Relaxed structures: Pnma PdSi(101) on Pnma TiSi(001)

5 cells of PdSi(101) on 6 of TiSi(001), with [12-1] along [010]; the film is strained by +1.2% and −1.4% in the plane and +0.3% along its normal. The learned potential PET-MAD placed the film on the substrate, for up to three pairs of terminations. DFT then relaxed up to 6 Å on each side of the interface, with the rest of the substrate held and the rest of the film rigid, and the same atoms of each slab alone.

The interface (60 Pd, 120 Si and 60 Ti atoms), relaxed in r2SCAN+rVV10:
240
Lattice="10.8808 0 0 0 12.9997 0 0 0 38.4" pbc="T T F"
Si 2.719 0.216 7.512
Si 6.346 0.216 7.512
Si 9.973 0.216 7.512
Si 2.719 6.716 7.512
Si 6.346 6.716 7.512
Si 9.973 6.716 7.512
Ti 0.904 1.908 7.611
Ti 4.531 1.908 7.611
Ti 8.158 1.908 7.611
Ti 0.904 8.408 7.611
Ti 4.531 8.408 7.611
Ti 8.158 8.408 7.611
Si 2.718 3.554 8.437
Si 6.345 3.554 8.437
Si 9.972 3.554 8.437
Si 2.718 10.054 8.437
Si 6.345 10.054 8.437
Si 9.972 10.054 8.437
Ti 0.905 5.382 8.672
Ti 4.532 5.382 8.672
Ti 8.159 5.382 8.672
Ti 0.905 11.882 8.672
Ti 4.532 11.882 8.672
Ti 8.159 11.882 8.672
Ti 2.719 1.163 9.96
Ti 6.346 1.163 9.96
Ti 9.973 1.163 9.96
Si 0.906 2.981 9.995
Si 4.533 2.981 9.995
Si 8.159 2.981 9.995
Ti 2.719 7.663 9.96
Ti 6.346 7.663 9.96
Ti 9.973 7.663 9.96
Si 0.906 9.481 9.995
Si 4.533 9.481 9.995
Si 8.159 9.481 9.995
Ti 2.72 4.403 11.12
Ti 6.347 4.403 11.12
Ti 9.974 4.403 11.12
Si 0.906 6.213 11.071
Si 4.533 6.213 11.071
Si 8.16 6.213 11.071
Ti 2.72 10.903 11.12
Ti 6.347 10.903 11.12
Ti 9.974 10.903 11.12
Si 0.906 12.713 11.071
Si 4.533 12.713 11.071
Si 8.16 12.713 11.071
Ti 0.907 2.107 12.408
Ti 4.534 2.107 12.408
Ti 8.161 2.107 12.408
Ti 0.907 8.607 12.408
Ti 4.534 8.607 12.408
Ti 8.161 8.607 12.408
Si 2.72 0.286 12.491
Si 6.347 0.286 12.491
Si 9.974 0.286 12.491
Si 2.72 6.786 12.491
Si 6.347 6.786 12.491
Si 9.974 6.786 12.491
Si 2.72 3.536 13.54
Si 6.347 3.536 13.54
Si 9.974 3.536 13.54
Si 2.72 10.036 13.54
Si 6.347 10.036 13.54
Si 9.974 10.036 13.54
Ti 0.907 5.357 13.626
Ti 4.533 5.353 13.618
Ti 8.163 5.357 13.622
Ti 0.906 11.842 13.607
Ti 4.533 11.822 13.561
Ti 8.162 11.841 13.608
Ti 6.376 1.145 14.871
Ti 2.69 1.151 14.865
Ti 9.97 1.154 14.906
Ti 2.693 7.642 14.91
Ti 6.364 7.628 14.924
Ti 9.97 7.642 14.922
Si 0.903 2.975 14.986
Si 4.532 2.961 14.977
Si 8.165 2.978 14.981
Si 0.898 9.463 14.991
Si 4.529 9.455 14.984
Si 8.171 9.456 14.99
Si 4.506 12.694 15.898
Si 4.521 6.22 16.017
Si 0.854 12.726 16.027
Si 8.244 12.67 16.029
Ti 2.711 4.411 16.13
Si 0.864 6.237 16.068
Si 8.213 6.202 16.067
Ti 2.682 10.899 16.129
Ti 6.354 4.381 16.154
Ti 9.989 4.368 16.191
Ti 6.364 10.844 16.151
Ti 9.994 10.833 16.223
Si 6.346 0.218 17.256
Ti 4.542 2.038 17.348
Ti 8.117 2.054 17.323
Si 2.731 0.319 17.385
Ti 0.952 2.087 17.373
Ti 4.54 8.581 17.386
Ti 0.875 8.684 17.437
Ti 8.191 8.654 17.417
Si 6.387 6.747 17.46
Si 2.675 6.814 17.485
Si 9.955 0.312 17.694
Si 9.956 6.808 17.689
Ti 4.496 11.826 18.344
Si 9.981 3.236 18.54
Ti 8.162 5.072 18.541
Ti 0.893 5.254 18.521
Ti 4.466 5.278 18.457
Ti 1.02 11.912 18.512
Si 2.79 3.437 18.595
Si 6.25 3.384 18.599
Si 2.791 9.964 18.603
Ti 8.029 11.791 18.583
Si 6.231 9.979 18.655
Si 9.994 10.062 18.798
Si 5.999 0.957 19.459
Si 5.526 7.783 19.611
Pd 3.081 7.483 19.921
Pd 3.407 0.954 20.106
Pd 7.843 2.397 20.28
Pd 7.949 8.97 20.287
Pd 1.105 3.233 20.356
Pd 9.767 6.454 20.392
Pd 1.125 9.902 20.408
Pd 9.884 12.552 20.445
Si 1.009 0.848 20.492
Si 3.133 11.524 20.545
Pd 5.743 4.835 20.585
Si 7.371 6.578 20.624
Pd 5.706 11.639 20.567
Si 9.684 4.052 20.712
Si 3.717 3.386 20.98
Si 1.399 5.926 20.963
Si 7.976 11.299 21.219
Si 10.195 8.633 21.279
Si 4.046 6.024 21.873
Si 8.455 0.744 21.993
Si 2.08 8.372 22.001
Si 6.38 3.124 22.069
Si 10.728 11.068 22.104
Si 2.619 0.331 22.519
Si 0.391 2.855 22.623
Si 6.865 8.207 22.588
Si 4.803 10.747 22.579
Si 9.111 5.576 22.678
Pd 2.273 4.452 22.784
Pd 2.347 10.886 22.845
Pd 0.148 0.459 22.881
Pd 4.456 1.877 22.883
Pd 8.805 3.129 22.872
Pd 6.713 5.776 22.918
Pd 0.189 6.956 22.911
Pd 4.441 8.35 22.851
Pd 8.75 9.714 22.941
Pd 6.701 12.263 23.056
Pd 1.98 2.04 24.43
Pd 10.735 4.584 24.443
Pd 4.181 5.92 24.424
Pd 4.17 12.409 24.429
Pd 8.558 0.763 24.475
Pd 6.353 3.345 24.463
Pd 8.542 7.257 24.454
Pd 2.016 8.517 24.466
Pd 6.329 9.81 24.476
Pd 10.758 11.101 24.501
Si 3.88 3.523 24.648
Si 6.048 0.937 24.697
Si 1.751 6.088 24.712
Si 10.444 8.699 24.691
Si 8.26 11.345 24.755
Si 0.131 0.544 25.294
Si 8.836 3.144 25.294
Si 6.66 5.744 25.294
Si 4.484 8.344 25.294
Si 2.308 10.944 25.294
Si 2.752 0.46 26.178
Si 0.576 3.06 26.178
Si 9.28 5.66 26.178
Si 7.104 8.259 26.178
Si 4.928 10.86 26.178
Si 7.686 0.075 26.755
Si 5.51 2.675 26.755
Si 3.334 5.274 26.755
Si 1.158 7.875 26.755
Si 9.863 10.474 26.755
Pd 5.217 0.262 27
Pd 9.592 1.58 27.009
Pd 3.041 2.862 27
Pd 7.416 4.18 27.009
Pd 0.865 5.462 27
Pd 5.24 6.78 27.009
Pd 9.57 8.062 27
Pd 3.064 9.38 27.009
Pd 7.393 10.662 27
Pd 0.887 11.98 27.009
Pd 7.121 1.757 28.519
Pd 4.945 4.357 28.519
Pd 2.769 6.957 28.519
Pd 0.593 9.557 28.519
Pd 9.297 12.157 28.519
Pd 2.758 0.471 28.555
Pd 0.582 3.071 28.555
Pd 9.286 5.67 28.555
Pd 7.11 8.27 28.555
Pd 4.934 10.87 28.555
Si 0.338 0.681 28.882
Si 9.043 3.281 28.882
Si 6.866 5.881 28.882
Si 4.69 8.481 28.882
Si 2.514 11.081 28.882
Si 5.302 0.325 29.458
Si 3.126 2.925 29.458
Si 0.95 5.525 29.458
Si 9.655 8.125 29.458
Si 7.479 10.725 29.458
Si 7.923 0.206 30.413
Si 5.747 2.805 30.413
Si 3.57 5.405 30.413
Si 1.394 8.005 30.413
Si 10.099 10.605 30.413
Si 10.661 2.462 30.939
Si 8.485 5.062 30.939
Si 6.309 7.662 30.939
Si 4.133 10.262 30.939
Si 1.957 12.862 30.939
Pd 10.391 0.037 31.002
Pd 3.867 1.335 31.012
Pd 8.215 2.637 31.002
Pd 1.691 3.935 31.012
Pd 6.039 5.237 31.002
Pd 10.396 6.535 31.012
Pd 3.863 7.837 31.002
Pd 8.219 9.134 31.012
Pd 1.686 10.437 31.002
Pd 6.043 11.734 31.012

The strained slab of Pnma PdSi(101) alone (60 Pd and 60 Si atoms), relaxed in r2SCAN+rVV10:
120
Lattice="10.8808 0 0 0 12.9997 0 0 0 24" pbc="T T F"
Pd 3.349 0.955 6.718
Pd 7.728 2.255 6.729
Pd 1.188 3.539 6.718
Pd 5.55 4.858 6.73
Pd 9.885 6.146 6.715
Pd 3.372 7.454 6.729
Pd 7.703 8.75 6.717
Pd 1.201 10.058 6.728
Pd 5.542 11.333 6.718
Pd 9.9 12.655 6.729
Si 0.924 1.129 6.772
Si 9.636 3.728 6.779
Si 7.456 6.332 6.779
Si 5.279 8.922 6.773
Si 3.11 11.533 6.778
Si 5.838 0.78 7.279
Si 3.662 3.386 7.277
Si 1.485 5.981 7.282
Si 10.192 8.584 7.28
Si 8.017 11.18 7.28
Si 8.457 0.657 8.265
Si 6.283 3.255 8.262
Si 4.106 5.856 8.266
Si 1.928 8.456 8.264
Si 10.637 11.054 8.264
Si 2.55 0.308 8.854
Si 0.372 2.909 8.855
Si 9.078 5.509 8.854
Si 6.902 8.107 8.855
Si 4.725 10.709 8.854
Pd 0.128 0.516 9.179
Pd 4.46 1.818 9.203
Pd 8.833 3.118 9.18
Pd 2.284 4.417 9.206
Pd 6.657 5.715 9.18
Pd 0.106 7.019 9.205
Pd 4.481 8.316 9.179
Pd 8.814 9.616 9.204
Pd 2.306 10.916 9.18
Pd 6.635 12.218 9.204
Pd 8.538 0.72 10.737
Pd 1.988 2 10.733
Pd 6.363 3.319 10.736
Pd 10.693 4.601 10.733
Pd 4.186 5.92 10.737
Pd 8.516 7.201 10.733
Pd 2.011 8.519 10.737
Pd 6.341 9.801 10.733
Pd 10.715 11.119 10.736
Pd 4.164 12.402 10.733
Si 6.065 0.903 10.966
Si 3.889 3.502 10.966
Si 1.712 6.104 10.966
Si 10.418 8.703 10.967
Si 8.241 11.303 10.965
Si 0.124 0.521 11.561
Si 8.829 3.121 11.561
Si 6.653 5.721 11.561
Si 4.477 8.321 11.561
Si 2.3 10.921 11.561
Si 2.745 0.437 12.445
Si 0.569 3.037 12.445
Si 9.273 5.637 12.445
Si 7.097 8.237 12.445
Si 4.921 10.837 12.445
Si 7.679 0.052 13.022
Si 5.503 2.652 13.022
Si 3.327 5.252 13.022
Si 1.151 7.852 13.022
Si 9.855 10.451 13.022
Pd 5.21 0.239 13.267
Pd 9.585 1.557 13.277
Pd 3.034 2.839 13.267
Pd 7.409 4.157 13.277
Pd 0.858 5.439 13.267
Pd 5.233 6.757 13.277
Pd 9.563 8.039 13.267
Pd 3.057 9.357 13.277
Pd 7.386 10.639 13.267
Pd 0.88 11.957 13.277
Pd 2.751 0.448 14.823
Pd 7.114 1.734 14.787
Pd 0.575 3.048 14.823
Pd 4.938 4.334 14.787
Pd 9.279 5.648 14.823
Pd 2.762 6.934 14.787
Pd 7.103 8.248 14.823
Pd 0.586 9.534 14.787
Pd 4.927 10.847 14.823
Pd 9.29 12.134 14.787
Si 0.331 0.658 15.149
Si 9.036 3.258 15.149
Si 6.859 5.858 15.149
Si 4.683 8.458 15.149
Si 2.507 11.058 15.149
Si 5.295 0.302 15.726
Si 3.119 2.902 15.726
Si 0.943 5.502 15.726
Si 9.648 8.102 15.726
Si 7.471 10.702 15.726
Si 7.916 0.183 16.681
Si 5.74 2.783 16.681
Si 3.563 5.383 16.681
Si 1.387 7.982 16.681
Si 10.092 10.582 16.681
Si 10.654 2.439 17.206
Si 8.478 5.039 17.206
Si 6.302 7.639 17.206
Si 4.126 10.239 17.206
Si 1.95 12.839 17.206
Pd 10.384 0.015 17.27
Pd 3.86 1.312 17.279
Pd 8.208 2.614 17.27
Pd 1.684 3.912 17.279
Pd 6.032 5.214 17.27
Pd 10.389 6.512 17.279
Pd 3.856 7.814 17.27
Pd 8.212 9.111 17.279
Pd 1.679 10.414 17.27
Pd 6.036 11.711 17.279
